Relaxed point defects in Cu2ZnGeSe4 (I-42m)

Each is one defect in a periodic cell, named by the atoms that it adds and removes. Nearby atoms may have rearranged, and its site needn't be the most stable one. Unless it was free, the lattice is the bulk crystal's, which may come from another functional.

One Se vacancy (Cu12Ge6Se23Zn6, charge -1, atomic moments summing to 0.7 μB), relaxed in r2SCAN:
47
Lattice="2.7898 -8.3693 -5.5941 2.7898 8.3693 -5.5941 8.3693 -2.7898 5.5941" pbc="T T T"
Cu 5.518 -2.796 -8.321
Se 9.707 -1.404 -7.067
Se 6.93 -4.232 -7.048
Se 4.22 -1.352 -6.971
Se 4.189 4.156 -7.038
Ge 5.834 0.257 -5.873
Ge 5.563 -5.593 -5.618
Zn 8.303 -2.783 -5.561
Zn 2.823 -2.75 -5.591
Ge 11.161 -0.031 -5.597
Ge 5.573 5.568 -5.585
Zn 2.827 2.739 -5.525
Se 9.8 -4.198 -4.171
Se 6.901 -1.342 -4.214
Se 4.221 1.274 -4.201
Se 4.099 6.922 -4.158
Se 6.969 -6.886 -4.129
Se 4.265 -4.194 -4.143
Se 12.546 -1.484 -4.125
Se 9.701 1.335 -4.135
Se 6.902 4.114 -4.117
Cu 5.814 -8.629 -3.163
Cu 2.544 -5.336 -3.126
Cu 8.423 -5.542 -2.757
Cu 5.59 -2.72 -2.788
Cu 8.293 -0.057 -2.779
Cu 2.783 -0.019 -2.805
Cu 5.493 2.682 -2.79
Cu 11.108 2.725 -2.797
Cu 8.307 5.536 -2.796
Cu 11.154 -2.838 -2.73
Se 7.041 -4.088 -1.453
Se 1.403 1.402 -1.456
Se 9.773 -6.974 -1.438
Se 4.165 -1.398 -1.44
Se 9.753 -1.396 -1.449
Se 6.969 1.394 -1.431
Se 9.716 4.139 -1.444
Ge 8.431 -2.746 0.019
Zn 5.581 -0.008 0.034
Ge 8.353 2.763 0.006
Zn 5.946 -5.205 0.341
Se 9.735 1.413 1.442
Se 9.709 -4.181 1.475
Se 6.991 -1.457 1.474
Cu 8.354 0.001 2.797
Zn 8.362 -2.799 5.573

One Ge vacancy (Cu12Ge5Se24Zn6, charge -4), relaxed in r2SCAN:
47
Lattice="2.7898 -8.3693 -5.5941 2.7898 8.3693 -5.5941 8.3693 -2.7898 5.5941" pbc="T T T"
Zn 5.57 0.007 -11.109
Cu 5.521 -2.738 -8.31
Cu 8.339 0.072 -8.34
Cu 5.651 2.774 -8.327
Se 6.951 -4.193 -7.032
Se 9.768 -1.384 -7.05
Se 4.283 -1.274 -6.975
Se 6.886 1.305 -6.985
Se 4.193 4.2 -7.026
Zn 2.912 -2.684 -5.724
Zn 8.284 2.683 -5.717
Ge 5.574 -5.547 -5.603
Ge 11.151 -0.029 -5.592
Zn 8.264 -2.706 -5.462
Zn 2.875 2.693 -5.438
Se 6.962 -6.946 -4.184
Se 4.206 -4.2 -4.166
Se 9.798 -4.204 -4.175
Se 6.882 -1.305 -4.223
Se 4.279 1.289 -4.224
Se 9.79 1.351 -4.159
Se 6.95 4.202 -4.156
Se 12.513 -1.359 -4.091
Se 4.222 6.944 -4.104
Cu 5.658 -2.762 -2.856
Cu 8.339 -0.091 -2.859
Cu 5.475 2.758 -2.862
Cu 8.376 -5.567 -2.803
Cu 2.825 0.08 -2.844
Cu 11.153 2.784 -2.801
Cu 11.173 -2.851 -2.72
Se 4.162 -1.423 -1.5
Se 6.997 1.426 -1.527
Se 9.734 -6.994 -1.424
Se 6.987 -4.172 -1.414
Se 9.755 -1.394 -1.425
Se 1.392 1.402 -1.417
Se 9.74 4.164 -1.416
Zn 5.578 0.023 -0.077
Ge 2.794 -2.786 -0.005
Ge 8.408 -2.803 -0.024
Ge 8.342 2.755 0.003
Se 7.002 -1.413 1.407
Se 9.748 1.438 1.438
Se 9.749 -4.159 1.451
Cu 5.58 -2.785 2.793
Cu 8.361 0.014 2.798

One Ge vacancy (Cu12Ge5Se24Zn6, charge -3, atomic moments summing to 0.8 μB), relaxed in r2SCAN:
47
Lattice="2.7898 -8.3693 -5.5941 2.7898 8.3693 -5.5941 8.3693 -2.7898 5.5941" pbc="T T T"
Zn 5.576 0.007 -11.116
Cu 5.498 -2.73 -8.323
Cu 8.328 0.094 -8.334
Se 6.941 -4.177 -7.057
Se 9.768 -1.37 -7.051
Se 4.279 -1.277 -6.952
Se 4.212 4.198 -7.044
Se 6.872 1.283 -6.939
Zn 2.884 -2.701 -5.727
Zn 8.292 2.681 -5.721
Ge 5.578 -5.556 -5.606
Ge 11.154 -0.033 -5.582
Ge 5.577 5.576 -5.593
Zn 8.276 -2.694 -5.498
Zn 2.878 2.704 -5.504
Se 6.96 -6.938 -4.18
Se 4.211 -4.206 -4.181
Se 9.791 -4.197 -4.18
Se 6.891 -1.321 -4.193
Se 4.249 1.323 -4.184
Se 9.793 1.348 -4.158
Se 6.962 4.211 -4.163
Se 12.527 -1.36 -4.091
Se 4.227 6.946 -4.106
Cu 5.489 2.774 -2.856
Cu 8.383 -5.568 -2.8
Cu 5.642 -2.77 -2.844
Cu 8.333 -0.091 -2.843
Cu 2.815 0.066 -2.835
Cu 11.153 2.78 -2.803
Cu 2.896 -5.618 -2.729
Cu 11.177 -2.866 -2.722
Se 4.155 -1.43 -1.482
Se 7.009 1.443 -1.502
Se 9.727 -7.007 -1.429
Se 6.988 -4.172 -1.428
Se 9.753 -1.411 -1.44
Se 1.395 1.407 -1.428
Se 9.745 4.168 -1.422
Zn 5.578 0.022 -0.063
Ge 8.392 -2.809 -0.018
Ge 8.357 2.776 0.005
Se 9.745 -4.161 1.441
Se 7.005 -1.411 1.408
Se 9.753 1.428 1.426
Cu 5.578 -2.779 2.798
Cu 8.364 0.016 2.795

One interstitial Se atom (Cu12Ge6Se25Zn6, charge -2), loosely relaxed in r2SCAN:
49
Lattice="2.7898 -8.3693 -5.5941 2.7898 8.3693 -5.5941 8.3693 -2.7898 5.5941" pbc="T T T"
Cu 5.566 -2.738 -8.44
Se 7.155 -4.01 -7.159
Se 6.99 1.261 -7.207
Se 4.242 -1.371 -6.993
Se 4.251 4.328 -6.975
Se 9.648 -0.829 -6.399
Ge 5.715 -5.423 -5.707
Ge 5.65 0.019 -5.6
Zn 2.868 2.842 -5.624
Zn 2.857 -2.756 -5.536
Zn 8.472 -2.724 -5.453
Ge 5.64 5.611 -5.297
Ge 11.364 0.156 -5.225
Se 3.64 7.037 -4.583
Se 7.114 3.629 -4.527
Se 6.885 -6.943 -4.218
Se 4.268 -4.205 -4.154
Se 4.232 1.356 -4.169
Se 9.834 -4.264 -4.09
Se 6.933 -1.327 -4.041
Se 12.692 -1.333 -4.018
Se 9.952 1.531 -3.9
Cu 5.127 -8.333 -3.406
Se 6.431 6.427 -3.111
Cu 8.372 -5.709 -2.806
Cu 11.226 -2.798 -2.811
Cu 2.853 -0.018 -2.768
Cu 8.411 0.069 -2.761
Cu 5.656 2.767 -2.836
Cu 5.563 -2.811 -2.738
Cu 2.853 -5.454 -2.637
Cu 11.186 3.021 -2.526
Se 1.523 1.554 -1.557
Se 7.09 -4.181 -1.493
Se 9.828 -1.389 -1.486
Se 9.527 4.378 -1.538
Se 4.155 -1.458 -1.394
Se 6.997 1.422 -1.376
Se 9.804 -6.99 -1.346
Zn 10.996 -10.828 -0.282
Zn 5.881 -5.957 -0.201
Ge 8.482 -2.805 -0.054
Zn 5.559 -0.058 0.011
Ge 8.407 2.835 -0.029
Se 7.057 -1.512 1.38
Se 9.718 1.409 1.426
Se 9.778 -4.138 1.48
Cu 5.607 -3.167 2.207
Cu 8.305 0.006 2.753

One interstitial Se atom (Cu12Ge6Se25Zn6, charge -1, atomic moments summing to 0.8 μB), loosely relaxed in r2SCAN:
49
Lattice="2.7898 -8.3693 -5.5941 2.7898 8.3693 -5.5941 8.3693 -2.7898 5.5941" pbc="T T T"
Cu 5.55 -2.752 -8.419
Se 7.094 -4.063 -7.116
Se 7.01 1.275 -7.147
Se 4.232 -1.361 -6.995
Se 4.235 4.321 -6.997
Se 9.748 -0.968 -6.502
Ge 5.677 -5.45 -5.681
Ge 5.635 0.007 -5.59
Zn 2.844 2.841 -5.62
Zn 2.852 -2.753 -5.539
Zn 8.442 -2.726 -5.472
Ge 5.631 5.624 -5.412
Ge 11.324 0.154 -5.263
Se 7.042 3.63 -4.517
Se 3.696 7.052 -4.49
Se 6.927 -6.91 -4.211
Se 4.278 -4.195 -4.151
Se 4.224 1.363 -4.178
Se 9.835 -4.235 -4.094
Se 6.942 -1.317 -4.056
Se 12.658 -1.286 -3.991
Se 9.921 1.52 -3.928
Cu 5.212 -8.335 -3.316
Se 6.473 6.374 -3.294
Cu 8.406 -5.672 -2.798
Cu 5.579 -2.79 -2.756
Cu 11.215 -2.78 -2.796
Cu 2.834 0.006 -2.79
Cu 8.402 0.067 -2.767
Cu 5.622 2.75 -2.8
Cu 2.886 -5.461 -2.631
Se 7.095 -4.156 -1.503
Se 9.805 -1.382 -1.478
Se 1.502 1.542 -1.536
Se 9.563 4.366 -1.475
Se 4.159 -1.431 -1.438
Se 6.997 1.417 -1.379
Se 9.795 -6.979 -1.342
Zn 11.007 -10.818 -0.193
Zn 5.891 -5.879 -0.196
Ge 8.483 -2.801 -0.049
Zn 5.562 -0.056 0.011
Ge 8.381 2.828 -0.008
Se 7.069 -1.503 1.391
Se 9.715 1.419 1.429
Se 9.771 -4.135 1.477
Cu 5.663 -3.265 2.192
Cu 8.305 0.018 2.768
Cu 8.38 -5.353 3.026

One interstitial Zn atom (Cu12Ge6Se24Zn7, charge +1, atomic moments summing to 0.7 μB), relaxed in r2SCAN:
49
Lattice="2.7898 -8.3693 -5.5941 2.7898 8.3693 -5.5941 8.3693 -2.7898 5.5941" pbc="T T T"
Cu 8.302 0.022 -8.411
Cu 5.705 -2.698 -8.244
Se 4.214 4.197 -7.065
Se 7.005 -4.216 -7.003
Se 4.19 -1.356 -7.028
Se 9.733 -1.322 -7.043
Se 6.92 1.366 -7.022
Ge 5.593 -5.581 -5.618
Zn 8.35 -2.721 -5.565
Ge 5.595 -0.026 -5.578
Ge 11.158 -0.019 -5.601
Zn 8.355 2.72 -5.556
Ge 5.558 5.556 -5.596
Zn 2.974 2.769 -5.543
Se 4.227 -4.238 -4.178
Se 12.565 -1.343 -4.17
Se 6.981 4.243 -4.16
Se 4.204 6.942 -4.176
Se 6.915 -6.953 -4.149
Se 6.938 -1.363 -4.116
Se 4.236 1.296 -4.116
Se 9.795 1.322 -4.123
Se 9.655 -4.075 -4.045
Cu 11.245 -2.804 -2.886
Cu 5.507 2.876 -2.928
Cu 2.814 -5.572 -2.796
Cu 8.349 -5.609 -2.785
Cu 5.575 -2.826 -2.822
Cu 2.764 -0.03 -2.787
Cu 11.155 2.764 -2.816
Cu 8.36 -0.01 -2.701
Cu 8.283 5.599 -2.702
Se 9.851 4.292 -1.557
Se 9.731 -7.037 -1.488
Se 6.929 -4.242 -1.466
Se 4.113 -1.489 -1.492
Se 1.442 1.44 -1.479
Se 9.759 -1.485 -1.375
Se 6.907 1.457 -1.445
Zn 5.398 0 -0.07
Zn 11.179 -5.647 -0.05
Ge 8.358 -3.002 -0.015
Zn 0.046 0.049 -0.034
Zn 8.383 0.11 0.013
Ge 8.393 3.06 0.037
Se 9.782 -4.234 1.439
Se 6.976 -1.488 1.359
Se 9.893 1.426 1.468
Cu 8.381 -0.007 2.707

One interstitial Ge atom (Cu12Ge7Se24Zn6, charge +2), relaxed in r2SCAN:
49
Lattice="2.7898 -8.3693 -5.5941 2.7898 8.3693 -5.5941 8.3693 -2.7898 5.5941" pbc="T T T"
Cu 5.551 -2.795 -8.342
Cu 8.343 0.059 -8.288
Se 4.151 4.148 -7.1
Se 6.932 -4.219 -7.03
Se 4.214 -1.348 -7.039
Se 6.93 1.411 -6.998
Se 9.793 -1.382 -6.865
Ge 5.515 5.51 -5.707
Zn 2.8 -8.315 -5.58
Ge 5.517 -5.542 -5.613
Zn 2.81 -2.763 -5.59
Ge 5.586 -0.017 -5.583
Zn 8.28 -2.876 -5.494
Se 6.967 -6.83 -4.161
Se 4.241 1.373 -4.159
Se 6.928 4.178 -4.154
Se 4.21 -4.188 -4.15
Se 9.827 -4.215 -4.136
Se 12.538 -1.366 -4.118
Se 6.952 -1.343 -4.123
Se 9.812 1.349 -4.141
Se 4.173 6.891 -4.144
Cu 2.807 -5.571 -2.815
Cu 5.573 -2.766 -2.803
Cu 11.164 -2.785 -2.777
Cu 2.784 0.046 -2.839
Cu 8.402 -0.016 -2.792
Cu 5.556 2.793 -2.781
Cu 8.399 -5.519 -2.749
Cu 8.459 5.558 -2.699
Se 9.761 -6.965 -1.457
Se 4.121 -1.406 -1.525
Se 9.738 -1.435 -1.452
Se 1.417 1.42 -1.453
Se 7.068 1.481 -1.514
Se 6.972 -4.141 -1.447
Se 9.814 4.146 -1.415
Zn 5.673 0.109 -0.142
Zn 5.641 -5.594 0.004
Ge 8.414 -2.839 -0.034
Zn 11.142 -0.04 0.01
Ge 8.398 2.8 0.014
Ge 8.473 -8.302 0.055
Se 9.755 -4.151 1.442
Se 7.123 -1.379 1.423
Se 9.767 1.436 1.439
Ge 4.28 -1.314 1.615
Cu 8.381 -5.584 2.757
Cu 8.42 0.06 2.832

One interstitial Ge atom (Cu12Ge7Se24Zn6, charge +1, atomic moments summing to 0.7 μB), relaxed in r2SCAN:
49
Lattice="2.7898 -8.3693 -5.5941 2.7898 8.3693 -5.5941 8.3693 -2.7898 5.5941" pbc="T T T"
Cu 5.5 -2.793 -8.341
Cu 8.296 -0.001 -8.321
Se 6.934 -4.198 -7.058
Se 4.188 -1.343 -7.017
Se 6.95 1.408 -7.005
Se 4.243 4.237 -7.023
Se 9.799 -1.39 -6.871
Zn 2.787 -8.287 -5.586
Ge 5.52 -5.515 -5.62
Zn 2.802 -2.766 -5.574
Ge 5.589 -0.007 -5.588
Zn 2.819 2.803 -5.615
Zn 8.296 -2.872 -5.513
Se 6.934 -6.857 -4.187
Se 4.235 1.384 -4.177
Se 4.195 -4.178 -4.145
Se 9.818 -4.227 -4.132
Se 12.552 -1.352 -4.108
Se 6.964 -1.342 -4.138
Se 9.838 1.356 -4.118
Se 7.004 4.037 -4.12
Se 4.045 6.967 -4.112
Cu 2.759 0.069 -2.861
Cu 8.38 -5.56 -2.776
Cu 2.801 -5.547 -2.775
Cu 5.593 -2.78 -2.813
Cu 11.164 -2.78 -2.797
Cu 8.407 -0.013 -2.796
Cu 5.551 2.759 -2.759
Cu 8.404 5.496 -2.735
Se 4.153 -1.362 -1.609
Se 6.996 -4.149 -1.458
Se 9.767 -1.413 -1.458
Se 1.406 1.447 -1.468
Se 7.063 1.453 -1.479
Se 9.755 -6.969 -1.444
Se 9.808 4.157 -1.413
Zn 5.629 0.07 -0.162
Zn 5.681 -5.617 0.007
Ge 8.442 -2.832 -0.036
Ge 2.836 -2.749 0.014
Ge 8.401 2.802 0.012
Ge 8.466 -8.314 0.07
Se 7.087 -1.414 1.398
Se 9.748 1.417 1.434
Se 9.758 -4.169 1.451
Ge 4.272 -1.33 1.595
Cu 8.409 -5.59 2.806
Cu 8.369 0.041 2.802

Se in place of one Cu atom (Cu11Ge6Se25Zn6, charge +1), loosely relaxed in r2SCAN:
48
Lattice="2.7898 -8.3693 -5.5941 2.7898 8.3693 -5.5941 8.3693 -2.7898 5.5941" pbc="T T T"
Cu 5.573 -2.786 -8.39
Se 6.939 -4.234 -7.092
Se 4.156 -1.373 -7.115
Se 9.74 -1.409 -7.096
Se 4.093 4.298 -6.871
Se 7.157 1.155 -6.748
Ge 5.57 -5.629 -5.695
Ge 11.116 -0.055 -5.658
Zn 8.349 -2.819 -5.621
Zn 13.862 -2.756 -5.635
Ge 5.494 -0.145 -5.535
Ge 5.589 5.668 -5.493
Se 4.352 -4.023 -4.375
Se 6.92 -6.923 -4.184
Se 9.79 -4.233 -4.198
Se 12.499 -1.31 -4.249
Se 6.983 -1.384 -4.124
Se 4.222 1.336 -4.14
Se 9.853 1.311 -4.114
Se 6.924 4.231 -4.103
Se 4.142 7.007 -4.145
Cu 5.577 -8.37 -2.859
Cu 11.179 -2.772 -2.938
Cu 8.341 -5.552 -2.843
Cu 2.768 -0.004 -2.808
Cu 8.4 -0.016 -2.772
Cu 5.584 2.759 -2.79
Cu 5.616 -2.742 -2.737
Se 3.305 -5.207 -2.204
Se 9.658 -7.031 -1.524
Se 9.734 -1.486 -1.479
Se 4.117 -1.424 -1.455
Se 1.369 1.405 -1.508
Se 6.987 1.38 -1.462
Se 9.738 4.113 -1.473
Se 6.977 -4.188 -1.438
Zn 11.036 -5.581 -0.134
Ge 8.348 -2.813 -0.019
Zn 5.55 -0.014 -0.015
Ge 8.354 2.753 -0.03
Zn 11.042 -0.134 0.065
Zn 5.681 -5.513 0.165
Se 9.742 -4.161 1.407
Se 6.991 -1.437 1.41
Se 9.729 1.423 1.437
Cu 8.395 -5.58 2.759
Cu 5.611 -2.793 2.803
Cu 8.34 0.003 2.753

Se in place of one Zn atom (Cu12Ge6Se25Zn5, charge +2), loosely relaxed in r2SCAN:
48
Lattice="2.7898 -8.3693 -5.5941 2.7898 8.3693 -5.5941 8.3693 -2.7898 5.5941" pbc="T T T"
Cu 8.377 0.002 -8.356
Cu 5.513 2.802 -8.367
Cu 5.601 -2.761 -8.331
Se 6.917 1.368 -7.055
Se 4.178 4.254 -7.052
Se 6.988 -4.19 -7.03
Se 4.181 -1.371 -7.028
Se 9.797 -1.351 -7.009
Ge 5.65 -5.516 -5.551
Zn 2.807 -2.822 -5.572
Ge 5.579 -0.016 -5.601
Ge 11.142 0.026 -5.581
Zn 2.799 2.792 -5.604
Zn 8.398 -2.757 -5.541
Se 6.96 -6.947 -4.151
Se 4.208 1.361 -4.175
Se 9.731 1.354 -4.153
Se 6.953 4.166 -4.154
Se 4.208 -4.242 -4.131
Se 9.803 -4.225 -4.148
Se 6.933 -1.367 -4.145
Se 12.36 -1.266 -4.002
Se 4.375 6.812 -4.022
Cu 2.788 -0.03 -2.858
Cu 8.388 -5.588 -2.783
Cu 5.578 -2.81 -2.803
Cu 8.321 0.001 -2.782
Cu 5.567 2.75 -2.811
Cu 11.055 2.794 -2.835
Cu 8.332 5.579 -2.82
Cu 11.108 -2.794 -2.744
Se 1.524 1.523 -1.595
Se 9.602 4.08 -1.565
Se 6.995 -4.172 -1.461
Se 4.143 -1.431 -1.468
Se 6.974 1.41 -1.453
Se 9.75 -7.016 -1.429
Se 9.703 -1.416 -1.428
Zn 5.582 -5.605 -0.029
Ge 2.85 -2.859 -0.047
Ge 8.352 -2.824 -0.002
Zn 5.549 -0.024 -0.022
Se 0.373 0.096 0.009
Ge 8.341 2.763 0.001
Se 9.717 -4.19 1.435
Se 6.981 -1.436 1.419
Se 9.766 1.451 1.442
Cu 8.342 0.021 2.727

Se in place of one Zn atom (Cu12Ge6Se25Zn5, charge +1, atomic moments summing to 0.8 μB), relaxed in r2SCAN:
48
Lattice="2.7898 -8.3693 -5.5941 2.7898 8.3693 -5.5941 8.3693 -2.7898 5.5941" pbc="T T T"
Cu 5.582 -2.796 -8.395
Cu 8.4 -0.003 -8.352
Cu 5.573 2.82 -8.348
Se 7.014 -4.165 -7.069
Se 4.2 -1.378 -7.055
Se 6.935 1.357 -7.058
Se 9.81 -1.362 -7.025
Se 4.175 4.22 -7.039
Ge 5.688 -5.498 -5.593
Zn 2.806 -2.801 -5.603
Zn 8.402 -2.77 -5.583
Ge 5.578 -0.019 -5.61
Ge 11.103 0.054 -5.594
Ge 5.613 5.499 -5.614
Se 3.207 -7.92 -5.36
Se 4.218 -4.24 -4.168
Se 9.788 -4.235 -4.163
Se 6.933 -1.38 -4.163
Se 4.2 1.348 -4.179
Se 6.95 -6.944 -4.15
Se 9.717 1.377 -4.146
Se 6.955 4.166 -4.142
Se 12.353 -1.212 -4.011
Se 4.371 6.81 -4.05
Cu 2.804 -0.078 -2.866
Cu 8.378 -5.592 -2.789
Cu 5.566 -2.808 -2.816
Cu 11.111 -2.818 -2.776
Cu 8.321 -0.015 -2.793
Cu 5.572 2.744 -2.817
Cu 11.073 2.787 -2.795
Cu 8.36 5.522 -2.774
Se 1.569 1.553 -1.596
Se 6.985 -4.175 -1.465
Se 9.631 4.058 -1.476
Se 9.74 -7.011 -1.438
Se 4.143 -1.456 -1.447
Se 9.694 -1.442 -1.447
Se 6.931 1.355 -1.448
Zn 5.561 -5.581 -0.03
Ge 8.346 -2.827 -0.006
Zn 5.548 -0.047 0.016
Zn 11.128 -0.017 -0.02
Ge 8.314 2.74 -0.036
Se 9.706 -4.206 1.43
Se 6.983 -1.47 1.445
Se 9.729 1.431 1.423
Cu 8.323 0.012 2.735

Cu in place of one Se atom (Cu13Ge6Se23Zn6, charge +1), loosely relaxed in r2SCAN:
48
Lattice="2.7898 -8.3693 -5.5941 2.7898 8.3693 -5.5941 8.3693 -2.7898 5.5941" pbc="T T T"
Cu 5.544 -2.801 -8.306
Se 6.938 -4.229 -7.026
Se 9.777 -1.398 -7.027
Se 4.269 -1.278 -7.028
Se 4.238 4.114 -6.905
Cu 6.039 2.549 -5.951
Ge 5.715 0.229 -5.705
Ge 5.571 -5.613 -5.613
Zn 8.313 -2.793 -5.551
Zn 13.921 -2.772 -5.578
Zn 2.875 -2.737 -5.618
Se 7.009 -6.893 -4.154
Se 4.265 -4.205 -4.156
Se 9.811 -4.19 -4.16
Se 6.917 -1.305 -4.206
Se 9.784 1.293 -4.171
Se 6.901 4.165 -4.165
Se 12.484 -1.383 -4.131
Se 4.109 1.248 -4.096
Se 4.151 6.921 -4.127
Cu 5.906 -8.653 -3.165
Cu 2.638 -5.392 -2.971
Cu 8.426 -5.534 -2.765
Cu 5.592 -2.729 -2.834
Cu 8.332 -0.031 -2.788
Cu 5.495 2.72 -2.848
Cu 11.172 2.695 -2.825
Cu 11.131 -2.799 -2.743
Cu 2.688 -0.079 -2.697
Cu 8.417 5.54 -2.732
Se 6.991 -4.135 -1.484
Se 4.172 -1.418 -1.45
Se 6.988 1.427 -1.475
Se 9.774 -6.978 -1.449
Se 9.703 -1.427 -1.421
Se 1.366 1.412 -1.433
Se 9.788 4.083 -1.432
Ge 8.41 -8.367 -0.044
Ge 8.377 -2.821 0.016
Ge 2.799 -2.71 0.016
Zn 5.612 0.011 -0.007
Ge 8.349 2.77 0.003
Zn 5.759 -5.509 0.06
Zn 11.056 -0.091 0.15
Se 9.734 -4.211 1.444
Se 6.986 -1.472 1.44
Se 9.701 1.446 1.491
Cu 8.324 -0.018 2.773

Cu in place of one Se atom (Cu13Ge6Se23Zn6, charge -1), loosely relaxed in r2SCAN:
48
Lattice="2.7898 -8.3693 -5.5941 2.7898 8.3693 -5.5941 8.3693 -2.7898 5.5941" pbc="T T T"
Zn 5.582 0.014 -11.134
Cu 5.556 -2.766 -8.33
Cu 6.922 1.333 -7.228
Se 6.958 -4.207 -7.056
Se 9.688 -1.34 -7.08
Se 4.189 -1.375 -6.989
Se 4.249 4.098 -7.022
Ge 5.592 -5.571 -5.627
Zn 8.312 -2.763 -5.56
Ge 5.689 0.118 -5.637
Ge 5.586 5.535 -5.574
Zn 2.809 2.723 -5.526
Se 7.034 -6.877 -4.203
Se 9.828 -4.165 -4.173
Se 4.276 -4.144 -4.204
Se 9.745 1.386 -4.196
Se 6.974 4.128 -4.186
Se 6.934 -1.383 -4.102
Se 12.518 -1.36 -4.107
Se 4.163 1.307 -4.08
Se 4.199 6.954 -4.105
Cu 5.666 -8.334 -2.985
Cu 2.824 -5.49 -2.967
Cu 8.418 -5.502 -2.795
Cu 8.394 -0.004 -2.8
Cu 5.564 2.765 -2.816
Cu 8.325 5.573 -2.778
Cu 5.601 -2.784 -2.734
Cu 11.177 -2.792 -2.729
Cu 2.742 -0.052 -2.736
Cu 11.148 2.721 -2.727
Se 7.011 1.417 -1.46
Se 9.738 -6.978 -1.449
Se 6.99 -4.181 -1.422
Se 4.154 -1.438 -1.425
Se 9.748 -1.413 -1.426
Se 1.388 1.416 -1.426
Se 9.741 4.165 -1.433
Zn 5.495 -5.687 -0.193
Ge 8.34 -8.363 -0.022
Zn 11.146 -5.547 -0.005
Ge 8.373 -2.81 0.009
Zn 5.609 -0.014 -0.017
Ge 8.372 2.776 0.006
Se 9.708 -4.196 1.484
Se 6.996 -1.439 1.462
Se 9.759 1.433 1.453
Cu 8.355 0.016 2.798

Cu in place of one Se atom (Cu13Ge6Se23Zn6, charge -3), relaxed in r2SCAN:
48
Lattice="2.7898 -8.3693 -5.5941 2.7898 8.3693 -5.5941 8.3693 -2.7898 5.5941" pbc="T T T"
Zn 5.635 0.008 -11.094
Se 6.982 -1.073 -9.402
Cu 5.578 -2.683 -8.305
Cu 6.405 0.94 -7.78
Se 6.987 -4.2 -7.093
Se 9.806 -1.395 -7.08
Se 4.177 4.253 -6.955
Se 4.038 -1.518 -6.894
Zn 8.042 2.209 -6.463
Ge 5.578 0.082 -5.741
Ge 5.625 -5.571 -5.633
Zn 8.337 -2.707 -5.614
Zn 2.822 2.76 -5.543
Ge 11.125 -0.051 -5.352
Ge 5.628 5.561 -5.301
Se 7.164 3.898 -4.363
Se 9.564 1.537 -4.326
Se 7.103 -6.862 -4.228
Se 4.342 -4.114 -4.193
Se 9.839 -4.122 -4.163
Se 6.93 -1.32 -4.172
Se 4.176 1.325 -4.1
Se 12.844 -1.467 -3.816
Cu 8.427 0.048 -2.861
Cu 5.648 2.812 -2.878
Cu 8.312 5.448 -2.895
Cu 8.456 -5.486 -2.77
Cu 2.855 -5.208 -2.793
Cu 11.03 2.712 -2.818
Cu 11.206 -2.793 -2.689
Cu 5.67 -2.732 -2.711
Cu 2.776 -0.06 -2.745
Cu 5.864 -8.039 -2.6
Se 9.753 -1.372 -1.452
Se 9.665 -7.07 -1.399
Se 6.981 -4.209 -1.419
Se 4.161 -1.448 -1.388
Se 1.407 1.418 -1.433
Se 7.035 1.431 -1.434
Se 9.764 4.202 -1.381
Zn 5.634 -0.044 -0.05
Ge 8.365 -2.825 -0.031
Ge 8.384 2.809 0.027
Zn 11.011 -5.677 0.05
Se 9.683 -4.181 1.506
Se 7.014 -1.451 1.454
Se 9.773 1.471 1.483
Cu 8.356 0.023 2.803

Cu in place of one Se atom (Cu13Ge6Se23Zn6, charge -2, atomic moments summing to 0.7 μB), relaxed in r2SCAN:
48
Lattice="2.7898 -8.3693 -5.5941 2.7898 8.3693 -5.5941 8.3693 -2.7898 5.5941" pbc="T T T"
Zn 5.63 0.007 -11.117
Se 6.986 -1.09 -9.437
Cu 5.6 -2.697 -8.317
Cu 6.404 0.955 -7.747
Se 6.998 -4.205 -7.082
Se 9.805 -1.404 -7.071
Se 4.149 4.246 -6.983
Se 4.121 -1.462 -6.895
Zn 8.041 2.207 -6.32
Ge 5.627 0.095 -5.68
Ge 5.621 -5.564 -5.63
Zn 8.352 -2.733 -5.596
Zn 2.804 2.749 -5.565
Ge 11.149 -0.044 -5.4
Ge 5.601 5.55 -5.331
Se 7.144 3.891 -4.369
Se 9.569 1.505 -4.329
Se 7.075 -6.847 -4.188
Se 4.338 -4.113 -4.176
Se 9.864 -4.127 -4.153
Se 6.942 -1.327 -4.155
Se 4.176 1.311 -4.117
Se 12.818 -1.442 -3.865
Cu 5.633 2.794 -2.886
Cu 8.309 5.446 -2.906
Cu 8.47 -5.477 -2.776
Cu 2.818 -5.215 -2.827
Cu 8.418 0.054 -2.837
Cu 11.029 2.738 -2.838
Cu 11.228 -2.782 -2.686
Cu 5.656 -2.718 -2.705
Cu 2.77 -0.061 -2.736
Cu 5.847 -8.082 -2.61
Se 9.699 -7.038 -1.412
Se 6.972 -4.213 -1.443
Se 4.149 -1.445 -1.383
Se 9.725 -1.408 -1.447
Se 1.412 1.428 -1.437
Se 7.018 1.432 -1.42
Se 9.752 4.2 -1.395
Zn 11.051 -5.639 0.041
Ge 8.337 -2.832 -0.023
Zn 5.613 -0.036 -0.028
Ge 8.395 2.799 0.027
Se 9.683 -4.172 1.484
Se 7.006 -1.451 1.458
Se 9.788 1.463 1.481
Cu 8.362 0.026 2.795
